Relaxed structures: C2221 BaNb2O6(010) on F-43m LuNiSb(110)

1 cell of BaNb2O6(010) on 3 of LuNiSb(110), with [100] along [1-1-2]; the film is strained by +4.3% and −2.0% in the plane and −1.0% along its normal. The learned potential PET-MAD placed the film on the substrate, for up to three pairs of terminations. DFT then relaxed up to 6 Å on each side of the interface, with the rest of the substrate held and the rest of the film rigid, and the same atoms of each slab alone.

The strained slab of C2221 BaNb2O6(010) alone (12 Ba, 24 Nb and 72 O atoms), relaxed in r2SCAN+rVV10:
108
Lattice="4.3831 6.1986 0 -8.7661 6.1986 0 0 0 32" pbc="T T F"
O -0.475 4.906 6.74
O -7.432 5.804 6.739
Ba 0.434 2.253 7.989
O -2.606 7.025 8.08
O -0.918 9.88 8.083
Nb -6.788 5.084 8.2
Nb -1.124 5.62 8.201
O 0.24 7.183 8.17
O -3.764 9.723 8.162
O -2.55 4.203 8.366
O -5.36 6.506 8.363
Nb -3.797 2.792 8.715
Ba 2.618 5.357 8.744
Nb -4.113 7.914 8.709
O 0.137 4.495 9.301
O -8.048 6.211 9.297
O -1.784 1.795 9.368
O -6.12 8.917 9.365
O -3.997 2.826 10.544
O -1.474 6.179 10.52
O -3.91 7.881 10.537
O -2.051 10.732 10.512
O 1.428 6.195 11.026
O -4.954 10.716 11.027
Nb -0.159 5.073 11.232
Nb -7.744 5.642 11.232
Nb -2.011 1.776 11.271
Nb -5.892 8.94 11.269
O -1.437 3.597 11.547
O -6.471 7.115 11.542
Ba -3.957 5.357 11.577
O -0.5 0.941 11.975
O 1.361 3.571 11.976
Ba -1.77 8.459 12.076
O 1.263 8.077 12.943
O -4.776 8.821 12.933
O -0.369 5.722 13.017
O -3.144 11.177 13.009
Ba 2.622 5.353 13.873
O -4.879 4.026 13.953
O -3.019 6.668 13.953
O -2.089 4.026 14.389
O -5.796 6.664 14.376
Ba 0.422 2.258 14.559
Nb -3.546 2.616 14.656
Nb -6.45 4.94 14.681
Nb -1.455 5.757 14.675
Nb -4.366 8.088 14.658
O -0.612 7.656 14.918
O -2.903 9.241 14.909
O 0.402 4.902 15.418
O 2.278 7.591 15.397
O -5.796 9.307 15.39
O -3.913 11.998 15.414
O -3.586 3.122 16.612
O -6.188 4.881 16.581
O -1.708 5.817 16.585
O -4.319 7.577 16.604
O -0.711 3.072 17.087
O -7.185 7.626 17.079
Nb -2.151 1.9 17.346
Nb 0.133 4.971 17.314
Nb -8.039 5.734 17.318
Ba -1.771 8.455 17.442
Nb -5.756 8.807 17.351
O 0.771 6.696 17.624
O -4.275 10.195 17.609
O 1.698 4.03 18.034
O 3.554 6.669 18.036
Ba -3.954 5.352 18.12
O -0.929 4.978 19
O -6.968 5.721 18.99
O -2.56 2.623 19.074
O -5.336 8.078 19.066
Ba 0.423 2.263 19.922
O -2.691 7.141 20.005
O -0.831 9.763 20.007
Ba 2.622 5.358 20.4
O 0.113 7.119 20.455
O -3.632 9.787 20.451
Nb -3.704 2.747 20.726
Nb -4.196 7.968 20.725
Nb -6.736 5.071 20.77
Nb -1.162 5.644 20.771
O -2.756 4.52 20.961
O -5.147 6.185 20.958
O -1.706 1.669 21.466
O 0.147 4.543 21.499
O -8.052 6.169 21.488
O -6.204 9.042 21.461
O -3.989 7.989 22.624
O 0.465 8.914 22.628
O -1.467 6.21 22.698
O -2.059 10.701 22.701
Nb -1.913 1.714 23.291
Ba -3.949 5.352 23.259
Nb -5.996 8.998 23.285
O 1.212 6.518 23.662
O -4.737 10.388 23.654
O -1.563 3.512 23.842
Nb -0.205 5.095 23.803
Nb -7.696 5.62 23.804
O -6.341 7.199 23.842
O -0.417 0.814 23.943
O 1.273 3.694 23.947
Ba -1.764 8.454 23.991
O -0.886 5.808 25.255
O -2.647 11.103 25.259
